Relaxed structures from a DFT study of Ga(acac)3 adsorbed on hydroxylated α-Al2O3(0001), with 15.3 bridging OH per nm²

They can include metastable forms and reference structures, such as a clean host or a free molecule. Learned potentials proposed many of the starting structures, and made any amorphous part.

The free adsorbate (C15GaH21O6), relaxed in r2SCAN+rVV10:
43
C15GaH21O6
Ga 0.081 0.161 -0.051
C -2.251 -2.503 -2.387
C -1.796 -1.212 -1.773
O -0.687 -1.271 -1.154
C -2.578 -0.061 -1.922
C -2.222 1.205 -1.444
C -3.112 2.38 -1.723
O -1.173 1.472 -0.778
H -2.322 -3.263 -1.606
H -3.207 -2.412 -2.897
H -1.492 -2.846 -3.093
H -3.502 -0.149 -2.475
H -2.536 3.148 -2.242
H -3.434 2.812 -0.773
H -3.984 2.115 -2.316
C 2.141 -3.052 1.797
C 1.053 -2.05 1.543
O 1.333 -1.159 0.681
C -0.153 -2.145 2.246
C -1.211 -1.236 2.132
C -2.433 -1.407 2.987
O -1.236 -0.232 1.353
H 1.875 -3.774 2.566
H 3.05 -2.524 2.088
H 2.362 -3.576 0.865
H -0.262 -2.956 2.952
H -3.309 -1.489 2.341
H -2.569 -0.51 3.593
H -2.373 -2.279 3.634
C 3.266 1.308 -2.596
C 2.374 1.297 -1.389
O 1.369 0.523 -1.471
C 2.683 2.108 -0.292
C 1.906 2.203 0.867
C 2.32 3.138 1.965
O 0.836 1.553 1.09
H 3.643 0.297 -2.764
H 2.674 1.576 -3.473
H 4.101 1.996 -2.493
H 3.572 2.719 -0.353
H 1.513 3.85 2.146
H 2.452 2.568 2.886
H 3.237 3.676 1.733

A slab (Al49C15GaH42O90), relaxed in r2SCAN+rVV10 with the first 35 atoms held:
197
Lattice="12.5758 0 0 -6.2879 10.891 0 0 0 31" pbc="T T F"
Al 0.001 0 5
Al 8.085 1.556 5
Al 3.594 3.112 5
Al -0.897 4.668 5
Al 7.187 6.224 5
Al 2.696 7.78 5
Al -1.796 9.335 5
O 11.002 0.59 5.137
O 1.299 1.069 5.137
O 3.871 1.453 5.137
O 6.511 2.146 5.137
O 9.383 2.625 5.137
O -0.621 3.009 5.137
O 2.019 3.702 5.137
O 4.892 4.181 5.137
O 7.464 4.565 5.137
O -2.472 5.258 5.137
O 0.401 5.737 5.137
O 2.972 6.121 5.137
O 5.612 6.814 5.137
O -4.091 7.293 5.137
O -1.519 7.677 5.137
O 1.121 8.369 5.137
O 3.994 8.848 5.137
O 6.565 9.233 5.137
O -3.37 9.925 5.137
O -0.498 10.404 5.137
O 2.074 10.789 5.137
Al 5.391 1.038 6.002
Al 0.899 2.594 6.002
Al 8.984 4.149 6.002
Al 4.492 5.705 6.002
Al 0.001 7.261 6.002
Al -4.49 8.817 6.002
Al 3.594 10.373 6.002
Al 2.695 0.52 6.281
Al 10.78 2.075 6.28
Al 6.288 3.631 6.281
Al 1.798 5.186 6.281
Al -2.694 6.743 6.28
Al 5.391 8.299 6.282
Al 0.899 9.854 6.281
O 4.275 0.066 7.28
O 6.789 0.56 7.278
O 9.597 0.932 7.279
O -0.218 1.62 7.278
O 2.297 2.116 7.275
O 5.107 2.49 7.28
O 7.867 3.178 7.281
O 10.38 3.671 7.276
O 0.615 4.045 7.274
O 3.38 4.735 7.279
O 5.892 5.228 7.28
O 8.699 5.601 7.28
O -1.114 6.289 7.28
O 1.4 6.782 7.28
O 4.209 7.157 7.282
O 6.97 7.845 7.282
O -3.092 8.339 7.278
O -0.281 8.712 7.278
O 2.48 9.4 7.283
O 4.993 9.894 7.28
O -4.775 10.267 7.279
Al -0.895 4.664 8.147
Al -1.794 9.335 8.147
Al 0.002 0.001 8.153
Al 8.085 1.555 8.15
Al 3.592 3.112 8.152
Al 7.188 6.223 8.151
Al 2.698 7.776 8.155
Al 5.383 1.043 8.612
Al 0.9 2.595 8.612
Al 8.981 4.15 8.609
Al 4.489 5.705 8.614
Al 0.002 7.259 8.61
Al -4.494 8.822 8.612
Al 3.592 10.371 8.61
O -0.627 3.23 9.449
O 8.364 0.12 9.468
O 11.182 0.471 9.472
O 1.107 0.96 9.459
O 3.862 1.68 9.457
O 6.697 2.033 9.471
O 9.194 2.519 9.462
O 2.208 3.6 9.455
O 4.71 4.078 9.47
O 7.467 4.789 9.47
O -2.29 5.146 9.467
O 0.214 5.628 9.465
O 2.973 6.345 9.47
O 5.798 6.701 9.474
O 8.3 7.191 9.466
O -1.518 7.904 9.458
O 1.308 8.257 9.47
O 3.809 8.745 9.474
O 6.564 9.454 9.47
O -3.191 9.813 9.474
O -0.68 10.302 9.461
Al 2.687 0.525 10.4
Al 10.781 2.071 10.373
Al 6.29 3.631 10.391
Al 1.797 5.183 10.398
Al -2.691 6.745 10.369
Al 5.393 8.297 10.39
Al 0.902 9.854 10.379
Al 12.557 0.02 10.728
Al 8.065 1.577 10.723
Al 3.572 3.132 10.723
Al -0.915 4.679 10.716
Al 7.169 6.244 10.723
Al 2.676 7.795 10.73
Al -1.816 9.367 10.713
O 5.119 2.649 11.548
O 4.076 0.006 11.599
O 6.95 0.441 11.626
H 4.812 0.641 11.617
O 9.605 1.106 11.582
O -0.427 1.548 11.617
O 2.413 2.024 11.563
H 0.333 2.156 11.623
O 7.669 3.098 11.64
O -2.05 3.554 11.594
O 0.623 4.225 11.552
O 3.175 4.652 11.635
O 6.05 5.11 11.621
O 8.713 5.781 11.58
O -1.306 6.222 11.604
O 1.542 6.673 11.607
H -0.533 6.814 11.608
O 4.219 7.324 11.578
O 6.772 7.766 11.633
O -2.918 8.223 11.627
O -0.274 8.884 11.562
O 2.278 9.323 11.636
O 5.158 9.773 11.638
H 3.03 9.939 11.642
O -4.772 10.456 11.598
H 8.427 3.708 11.654
H 3.925 5.271 11.651
H 7.519 8.388 11.66
H 7.399 0.128 12.416
H -1.672 3.217 12.411
H 6.465 4.794 12.427
H 1.878 6.358 12.45
H -2.443 7.876 12.387
H 5.625 9.469 12.422
H 9.766 1.445 12.465
H 2.574 1.803 12.484
H 5.269 2.791 12.482
H 0.816 4.222 12.493
H 8.837 6.121 12.466
H 4.377 7.61 12.477
H -0.096 9.146 12.463
H -4.65 10.768 12.502
H -1.253 5.372 13.561
H -2.804 9.614 13.668
H 4.015 10.468 13.895
H 4.743 4.805 14.199
O 2.289 0.873 14.258
H -1.2 10.087 14.306
O 0.314 3.394 14.425
C -2.278 10.162 14.446
C 3.545 0.685 14.471
C -1.497 4.9 14.519
C -0.953 3.513 14.594
H 5.49 1.528 14.726
H -2.577 4.919 14.658
C 4.428 1.731 14.751
C 10.765 2.432 14.807
H 9.699 2.616 14.801
C 3.959 10.87 14.915
C 11.213 1.118 15.009
C 3.999 3.032 15.05
H 6.01 3.823 14.972
H 9.22 0.299 15.09
C 4.979 4.165 15.057
O -0.155 0.804 15.256
O 2.795 3.348 15.316
H -1.014 5.482 15.309
H -2.543 9.734 15.42
Ga 1.302 2.078 15.482
H 4.235 10.076 15.607
H 4.855 4.769 15.957
O 2.177 0.948 16.86
O 0.531 3.107 16.997
H 4.469 0.409 18.04
C 2.563 1.336 18.009
C 1.072 3.279 18.134
H 0.741 5.356 18.403
C 3.579 0.454 18.671
C 2.093 2.48 18.657
H -3.106 10.33 18.735
C 0.529 4.425 18.935
H -0.557 4.335 18.998
H 2.487 2.718 19.635
H 3.854 0.802 19.664
H 0.953 4.477 19.935

A slab (Al49C15GaH42O90), relaxed in r2SCAN+rVV10 with the first 35 atoms held:
197
Lattice="12.5758 0 0 -6.2879 10.891 0 0 0 31" pbc="T T F"
Al 0.001 0 5
Al 8.085 1.556 5
Al 3.594 3.112 5
Al -0.897 4.668 5
Al 7.187 6.224 5
Al 2.696 7.78 5
Al -1.796 9.335 5
O 11.002 0.59 5.137
O 1.299 1.069 5.137
O 3.871 1.453 5.137
O 6.511 2.146 5.137
O 9.383 2.625 5.137
O -0.621 3.009 5.137
O 2.019 3.702 5.137
O 4.892 4.181 5.137
O 7.464 4.565 5.137
O -2.472 5.258 5.137
O 0.401 5.737 5.137
O 2.972 6.121 5.137
O 5.612 6.814 5.137
O -4.091 7.293 5.137
O -1.519 7.677 5.137
O 1.121 8.369 5.137
O 3.994 8.848 5.137
O 6.565 9.233 5.137
O -3.37 9.925 5.137
O -0.498 10.404 5.137
O 2.074 10.789 5.137
Al 5.391 1.038 6.002
Al 0.899 2.594 6.002
Al 8.984 4.149 6.002
Al 4.492 5.705 6.002
Al 0.001 7.261 6.002
Al -4.49 8.817 6.002
Al 3.594 10.373 6.002
Al 2.696 0.519 6.281
Al 10.78 2.075 6.28
Al 6.289 3.631 6.282
Al 1.798 5.187 6.281
Al -2.695 6.743 6.281
Al 5.391 8.298 6.281
Al 0.898 9.854 6.281
O 4.277 0.068 7.276
O 6.791 0.561 7.278
O 9.597 0.933 7.279
O -0.217 1.622 7.28
O 2.298 2.116 7.279
O 5.108 2.49 7.281
O 7.868 3.178 7.284
O 10.382 3.67 7.279
O 0.615 4.045 7.278
O 3.377 4.732 7.283
O 5.891 5.227 7.282
O 8.698 5.599 7.281
O -1.115 6.289 7.279
O 1.4 6.783 7.278
O 4.209 7.156 7.28
O 6.969 7.843 7.281
O -3.092 8.336 7.275
O -0.284 8.711 7.279
O 2.478 9.4 7.282
O 4.991 9.894 7.277
O -4.776 10.267 7.275
Al -0.897 4.667 8.146
Al 2.697 7.777 8.15
Al -1.798 9.337 8.148
Al -6.286 10.888 8.15
Al 8.087 1.555 8.152
Al 3.596 3.11 8.155
Al 7.188 6.223 8.155
Al 5.386 1.04 8.612
Al 0.897 2.591 8.609
Al 8.979 4.152 8.614
Al 4.491 5.704 8.614
Al -0.006 7.264 8.61
Al -4.492 8.817 8.613
Al 3.592 10.372 8.61
O -3.181 9.818 9.448
O 8.363 0.121 9.466
O 11.184 0.476 9.466
O 1.111 0.961 9.459
O 3.868 1.678 9.464
O 6.693 2.033 9.478
O 9.196 2.521 9.469
O -0.62 3.234 9.463
O 2.198 3.588 9.473
O 4.703 4.075 9.473
O 7.462 4.786 9.474
O -2.292 5.146 9.47
O 0.217 5.634 9.461
O 2.974 6.344 9.466
O 5.794 6.699 9.476
O 8.296 7.185 9.468
O -1.523 7.899 9.464
O 1.305 8.254 9.469
O 3.807 8.744 9.468
O 6.56 9.452 9.46
O -0.681 10.301 9.456
Al 2.696 0.511 10.387
Al 10.782 2.07 10.379
Al 6.284 3.628 10.397
Al 1.8 5.184 10.38
Al -2.697 6.746 10.405
Al 5.392 8.297 10.392
Al 0.896 9.852 10.379
Al 12.563 0.014 10.72
Al 8.062 1.574 10.724
Al 3.564 3.119 10.731
Al -0.922 4.688 10.708
Al 7.166 6.243 10.727
Al 2.673 7.802 10.72
Al -1.817 9.354 10.715
O -4.76 10.425 11.548
O 6.945 0.438 11.617
O 9.605 1.103 11.578
O -0.418 1.543 11.611
O 2.44 1.99 11.606
H 0.345 2.145 11.608
O 5.109 2.657 11.583
O 7.664 3.093 11.643
O -2.036 3.554 11.615
O 0.614 4.231 11.587
O 3.172 4.65 11.632
O 6.043 5.11 11.624
H 3.933 5.255 11.65
O 8.704 5.772 11.588
O -1.314 6.211 11.611
O 1.566 6.661 11.624
H -0.582 6.852 11.615
O 4.211 7.33 11.582
O 6.766 7.767 11.635
O -2.96 8.236 11.581
H 7.519 8.386 11.637
O -0.272 8.884 11.559
O 2.278 9.323 11.632
O 5.144 9.782 11.612
H 3.032 9.937 11.644
O -2.218 10.869 11.618
H 4.81 0.605 11.666
H 8.415 3.711 11.663
H 7.356 0.108 12.421
H -1.596 3.263 12.417
H 6.457 4.816 12.439
H 2.031 6.346 12.404
H -0.136 9.235 12.443
H 5.554 9.544 12.449
H 9.752 1.421 12.468
H 2.755 1.684 12.464
H 5.212 2.953 12.487
H 0.725 4.632 12.45
H 8.864 6.082 12.48
H 4.351 7.658 12.47
H -2.738 8.129 12.512
H -4.516 10.62 12.456
H 0.988 2.705 13.577
H -0.918 6.769 13.711
H 6.797 1.798 13.978
H 5.925 7.594 14.197
O 2.196 0.562 14.274
H 0.686 7.321 14.267
C 0.523 2.21 14.429
H -0.559 2.321 14.39
O -2.179 8.867 14.426
C 0.947 0.783 14.488
C -0.384 7.34 14.471
C -0.912 8.733 14.558
H 1.03 9.595 14.724
H 5.266 10.889 14.745
C -0.032 9.798 14.769
C 6.322 10.656 14.772
C 5.84 0.222 15.022
C 6.837 1.339 14.974
H 4.68 8.606 14.978
H 7.855 0.981 15.131
C 5.702 8.235 15.058
C 6.713 9.34 15.054
O 4.641 0.558 15.285
H 0.905 2.681 15.342
O -4.664 8.983 15.298
H -0.572 6.872 15.444
Ga -3.136 10.212 15.479
H 6.586 2.102 15.709
H 5.811 7.624 15.955
O 2.304 0.458 16.871
O -2.396 9.148 16.988
C 1.902 0.066 18.013
H 0.029 1.057 18.048
C -2.947 8.974 18.12
H -2.661 6.887 18.363
C -3.952 9.791 18.648
C 0.911 0.969 18.685
H 1.342 1.968 18.773
C -2.434 7.806 18.909
H -1.348 7.873 18.983
H -4.356 9.55 19.62
H 0.616 0.611 19.669
H -2.868 7.75 19.905

A slab (Al49C15GaH42O90), relaxed in r2SCAN+rVV10 with the first 35 atoms held:
197
Lattice="12.5758 0 0 -6.2879 10.891 0 0 0 31" pbc="T T F"
Al 0.001 0 5
Al 8.085 1.556 5
Al 3.594 3.112 5
Al -0.897 4.668 5
Al 7.187 6.224 5
Al 2.696 7.78 5
Al -1.796 9.335 5
O 11.002 0.59 5.137
O 1.299 1.069 5.137
O 3.871 1.453 5.137
O 6.511 2.146 5.137
O 9.383 2.625 5.137
O -0.621 3.009 5.137
O 2.019 3.702 5.137
O 4.892 4.181 5.137
O 7.464 4.565 5.137
O -2.472 5.258 5.137
O 0.401 5.737 5.137
O 2.972 6.121 5.137
O 5.612 6.814 5.137
O -4.091 7.293 5.137
O -1.519 7.677 5.137
O 1.121 8.369 5.137
O 3.994 8.848 5.137
O 6.565 9.233 5.137
O -3.37 9.925 5.137
O -0.498 10.404 5.137
O 2.074 10.789 5.137
Al 5.391 1.038 6.002
Al 0.899 2.594 6.002
Al 8.984 4.149 6.002
Al 4.492 5.705 6.002
Al 0.001 7.261 6.002
Al -4.49 8.817 6.002
Al 3.594 10.373 6.002
Al 2.696 0.519 6.281
Al 10.78 2.075 6.281
Al 6.289 3.632 6.28
Al 1.797 5.188 6.281
Al -2.694 6.743 6.281
Al 5.39 8.298 6.282
Al 0.899 9.854 6.28
O 4.275 0.066 7.28
O 6.789 0.56 7.277
O 9.6 0.933 7.278
O -0.216 1.622 7.282
O 2.298 2.116 7.279
O 5.107 2.489 7.277
O 7.869 3.177 7.28
O 10.383 3.671 7.278
O 0.615 4.044 7.28
O 3.376 4.733 7.282
O 5.89 5.227 7.278
O 8.699 5.601 7.279
O -1.114 6.289 7.279
O 1.4 6.782 7.277
O 4.207 7.156 7.282
O 6.969 7.845 7.282
O -3.093 8.339 7.278
O -0.283 8.713 7.277
O 2.48 9.401 7.28
O 4.993 9.895 7.279
O -4.774 10.268 7.28
Al 8.088 1.555 8.149
Al 3.595 3.112 8.148
Al -1.795 9.333 8.149
Al 0.002 -0.001 8.153
Al -0.896 4.667 8.15
Al 7.186 6.222 8.152
Al 2.695 7.778 8.155
Al 5.39 1.038 8.608
Al 0.897 2.596 8.613
Al 8.98 4.151 8.61
Al 4.486 5.708 8.615
Al 0 7.26 8.611
Al -4.495 8.818 8.613
Al 3.593 10.371 8.611
O 8.361 0.122 9.459
O 11.187 0.478 9.471
O 1.112 0.965 9.466
O 3.872 1.676 9.461
O 6.694 2.035 9.467
O 9.197 2.522 9.463
O -0.62 3.233 9.468
O 2.198 3.59 9.477
O 4.707 4.075 9.463
O 7.462 4.788 9.464
O -2.288 5.146 9.464
O 0.214 5.632 9.467
O 2.967 6.343 9.47
O 5.794 6.701 9.472
O 8.297 7.188 9.465
O -1.521 7.9 9.458
O 1.308 8.257 9.46
O 3.809 8.744 9.47
O 6.564 9.457 9.469
O -3.187 9.812 9.471
O -0.687 10.299 9.461
Al 2.697 0.516 10.379
Al 10.781 2.076 10.384
Al 6.292 3.63 10.387
Al 1.794 5.189 10.408
Al -2.694 6.742 10.38
Al 5.389 8.296 10.396
Al 0.898 9.85 10.375
Al 12.555 0.021 10.725
Al 8.063 1.574 10.719
Al 3.577 3.132 10.711
Al -0.923 4.691 10.72
Al 7.164 6.245 10.724
Al 2.672 7.796 10.729
Al -1.811 9.351 10.722
O 6.932 0.444 11.595
H 4.838 0.593 11.642
O 9.608 1.102 11.559
O -0.421 1.544 11.633
O 2.458 1.992 11.606
O 5.112 2.657 11.573
O 7.665 3.094 11.631
O -2.047 3.556 11.609
H 8.418 3.709 11.649
O 0.607 4.234 11.603
O 3.177 4.649 11.621
O 6.042 5.109 11.612
O 8.707 5.766 11.564
O -1.325 6.213 11.622
O 1.541 6.675 11.612
H -0.57 6.826 11.649
O 4.213 7.327 11.576
O 6.768 7.766 11.631
O -2.939 8.221 11.608
O -0.269 8.88 11.556
O 2.273 9.328 11.615
O 5.148 9.78 11.625
H 3.026 9.943 11.619
O -4.766 10.438 11.574
O -2.212 10.877 11.633
H 0.328 2.163 11.663
H 3.916 5.28 11.66
H 7.524 8.377 11.652
H 7.298 0.122 12.422
H 2.882 1.679 12.408
H -1.64 3.281 12.435
H 6.44 4.832 12.44
H -2.524 7.909 12.416
H 5.564 9.468 12.434
H 9.769 1.389 12.457
H 5.27 2.952 12.47
H 0.701 4.608 12.482
H 8.887 6.015 12.47
H 1.826 6.46 12.506
H 4.343 7.568 12.494
H -0.05 9.102 12.465
H -4.621 10.729 12.475
H 2.461 3.629 13.429
H 3.477 10.452 13.797
H -2.171 9.759 13.861
H 8.511 0.755 14.244
H 0.047 10.776 14.415
H 1.117 3.16 14.461
C 2.183 3.402 14.462
C 2.738 10.734 14.549
H -2.572 8.188 14.635
C -1.994 9.107 14.721
C 0.413 9.789 14.671
H 2.748 2.542 14.822
C 1.797 9.592 14.772
O 1.755 5.658 14.936
C -0.539 8.781 14.891
O 2.349 8.483 15.07
O -0.26 7.593 15.248
C 2.418 4.619 15.289
H 9.558 0.029 15.485
H -2.34 9.632 15.618
Ga 1.438 7.148 16.156
C 3.341 4.574 16.338
H 3.86 3.642 16.507
C 3.672 5.663 17.148
O 3.104 6.8 17.103
O 0.408 5.888 17.265
O 1.095 8.576 17.486
H -1.937 4.714 17.642
H 5.524 6.304 17.957
H 5.24 4.557 18.15
C -0.513 6.221 18.077
C 4.772 5.539 18.159
H -0.284 10.687 18.177
C 0.105 8.603 18.282
C -1.409 5.101 18.516
C -0.722 7.513 18.571
H -0.799 4.284 18.905
C -0.141 9.927 18.948
H 4.369 5.744 19.153
H -2.132 5.411 19.267
H -1.54 7.665 19.262
H 0.75 10.211 19.511
H -1.002 9.91 19.612

A slab (Al49C15GaH42O90), relaxed in r2SCAN+rVV10 with the first 35 atoms held:
197
Lattice="12.5758 0 0 -6.2879 10.891 0 0 0 31" pbc="T T F"
Al 0.001 0 5
Al 8.085 1.556 5
Al 3.594 3.112 5
Al -0.897 4.668 5
Al 7.187 6.224 5
Al 2.696 7.78 5
Al -1.796 9.335 5
O 11.002 0.59 5.137
O 1.299 1.069 5.137
O 3.871 1.453 5.137
O 6.511 2.146 5.137
O 9.383 2.625 5.137
O -0.621 3.009 5.137
O 2.019 3.702 5.137
O 4.892 4.181 5.137
O 7.464 4.565 5.137
O -2.472 5.258 5.137
O 0.401 5.737 5.137
O 2.972 6.121 5.137
O 5.612 6.814 5.137
O -4.091 7.293 5.137
O -1.519 7.677 5.137
O 1.121 8.369 5.137
O 3.994 8.848 5.137
O 6.565 9.233 5.137
O -3.37 9.925 5.137
O -0.498 10.404 5.137
O 2.074 10.789 5.137
Al 5.391 1.038 6.002
Al 0.899 2.594 6.002
Al 8.984 4.149 6.002
Al 4.492 5.705 6.002
Al 0.001 7.261 6.002
Al -4.49 8.817 6.002
Al 3.594 10.373 6.002
Al 2.695 0.52 6.281
Al 10.781 2.075 6.281
Al 6.288 3.631 6.281
Al 1.797 5.186 6.281
Al -2.694 6.742 6.28
Al 5.391 8.299 6.282
Al 0.899 9.854 6.28
O 4.275 0.066 7.278
O 6.79 0.56 7.278
O 9.598 0.933 7.28
O -0.218 1.62 7.28
O 2.297 2.115 7.276
O 5.107 2.489 7.279
O 7.868 3.177 7.283
O 10.38 3.671 7.277
O 0.614 4.044 7.274
O 3.379 4.735 7.278
O 5.892 5.228 7.28
O 8.699 5.6 7.28
O -1.115 6.288 7.279
O 1.4 6.783 7.279
O 4.209 7.157 7.283
O 6.969 7.844 7.284
O -3.093 8.338 7.277
O -0.282 8.712 7.277
O 2.48 9.4 7.282
O 4.993 9.894 7.281
O -4.776 10.266 7.278
Al -0.896 4.665 8.148
Al -1.795 9.334 8.146
Al 0.003 0 8.153
Al 8.086 1.554 8.152
Al 3.592 3.112 8.151
Al 7.188 6.221 8.152
Al 2.697 7.777 8.154
Al 5.384 1.04 8.61
Al 0.899 2.595 8.612
Al 8.98 4.148 8.612
Al 4.487 5.704 8.614
Al 0 7.259 8.609
Al -4.494 8.819 8.611
Al 3.593 10.372 8.611
O 8.364 0.12 9.467
O 11.182 0.472 9.478
O 1.107 0.959 9.461
O 3.866 1.677 9.46
O 6.694 2.032 9.472
O 9.196 2.519 9.468
O -0.627 3.228 9.454
O 2.207 3.598 9.453
O 4.708 4.078 9.465
O 7.463 4.787 9.47
O -2.291 5.143 9.468
O 0.214 5.628 9.459
O 2.973 6.346 9.472
O 5.793 6.698 9.48
O 8.297 7.187 9.466
O -1.521 7.903 9.456
O 1.306 8.257 9.468
O 3.809 8.746 9.472
O 6.565 9.453 9.471
O -3.19 9.814 9.466
O -0.681 10.299 9.459
Al 2.69 0.523 10.397
Al 10.783 2.073 10.384
Al 6.283 3.625 10.39
Al 1.795 5.181 10.4
Al -2.692 6.743 10.376
Al 5.391 8.295 10.386
Al 0.9 9.852 10.38
Al 12.558 0.02 10.728
Al 8.065 1.575 10.723
Al 3.566 3.129 10.72
Al -0.912 4.68 10.716
Al 7.166 6.238 10.725
Al 2.671 7.793 10.727
Al -1.817 9.36 10.71
O 6.945 0.439 11.612
H 4.807 0.634 11.605
O 9.605 1.103 11.587
O -0.42 1.544 11.626
O 2.419 2.01 11.568
H 0.339 2.155 11.634
O 5.11 2.659 11.567
O 7.668 3.096 11.638
O -2.039 3.554 11.612
O 0.623 4.222 11.552
O 3.172 4.649 11.632
O 6.05 5.106 11.628
O 8.712 5.774 11.58
O -1.307 6.226 11.594
O 1.539 6.671 11.606
H -0.541 6.827 11.606
O 4.212 7.337 11.595
O 6.774 7.763 11.634
O -2.939 8.228 11.607
H 7.533 8.373 11.647
O -0.278 8.881 11.562
O 2.273 9.32 11.634
O 5.169 9.768 11.646
O -4.768 10.444 11.589
O -2.213 10.885 11.599
H 8.425 3.708 11.65
H 3.921 5.268 11.66
H 3.021 9.941 11.656
H 7.364 0.133 12.42
H -1.641 3.237 12.43
H 6.477 4.779 12.425
H -2.531 7.949 12.43
H 5.666 9.427 12.396
H 9.753 1.441 12.471
H 2.635 1.841 12.493
H 5.216 2.969 12.47
H 0.798 4.32 12.494
H 8.845 6.094 12.472
H 1.86 6.368 12.459
H 4.312 7.723 12.465
H -0.099 9.133 12.468
H -4.604 10.746 12.485
H -1.405 5.594 13.544
H 4.663 0.155 13.666
H 4.961 6.048 13.929
H 4.801 10.808 13.941
H 6.099 0.955 14.384
O 2.978 1.926 14.389
O 0.525 4.001 14.442
C 5.031 0.768 14.489
C -1.536 5.144 14.535
C 4.247 2.034 14.569
C -0.743 3.888 14.641
H -2.595 4.971 14.722
C 4.888 3.245 14.826
H 5.971 3.264 14.816
C -1.373 2.675 14.904
H 10.121 2.652 14.927
C 11.166 0.175 15.005
C 4.938 5.746 14.983
C -0.674 1.474 15.1
C 4.198 4.447 15.063
O 0.575 1.406 15.328
O 2.957 4.515 15.323
H 5.973 5.644 15.312
H -1.14 5.847 15.273
H 4.847 0.23 15.425
H 10.151 0.257 15.395
Ga 1.761 2.955 15.539
H 5.422 10.277 15.521
H 4.428 6.514 15.561
O 2.827 2.077 16.966
O 0.789 3.862 17.018
H 5.187 2.063 18.13
C 3.135 2.591 18.088
C 1.285 4.198 18.139
H 0.533 6.173 18.308
C 2.449 3.65 18.687
C 4.311 1.964 18.776
H 4.125 0.896 18.899
C 0.521 5.248 18.889
H -0.523 4.939 18.974
H 2.791 4.013 19.646
H 4.52 2.414 19.744
H 0.93 5.437 19.879

The free adsorbate (C15GaH21O6), relaxed in r2SCAN+rVV10:
43
C15GaH21O6
Ga -0.027 0.016 -0.076
C -1.607 1.961 3.353
C -0.867 0.938 2.54
O -0.905 1.122 1.283
C -0.208 -0.113 3.188
C 0.504 -1.126 2.536
C 1.163 -2.205 3.344
O 0.651 -1.23 1.278
H -2.647 1.993 3.023
H -1.569 1.757 4.42
H -1.181 2.946 3.153
H -0.256 -0.146 4.266
H 2.23 -2.22 3.114
H 0.759 -3.172 3.037
H 1.022 -2.074 4.414
C -2.044 2.325 -3.007
C -1.795 1.215 -2.029
O -0.67 1.262 -1.438
C -2.772 0.233 -1.834
C -2.641 -0.855 -0.964
C -3.756 -1.853 -0.852
O -1.631 -1.095 -0.231
H -3.01 2.24 -3.499
H -1.25 2.325 -3.756
H -1.983 3.28 -2.481
H -3.687 0.314 -2.402
H -4.083 -1.907 0.188
H -3.374 -2.841 -1.116
H -4.604 -1.609 -1.488
C 3.805 1.834 0.024
C 2.713 0.893 -0.395
O 1.578 1.119 0.132
C 2.993 -0.129 -1.307
C 2.05 -1.044 -1.788
C 2.464 -2.075 -2.797
O 0.827 -1.089 -1.446
H 3.506 2.855 -0.219
H 3.918 1.787 1.108
H 4.756 1.61 -0.452
H 4.004 -0.206 -1.681
H 2.283 -3.068 -2.381
H 1.832 -1.981 -3.681
H 3.51 -1.985 -3.083
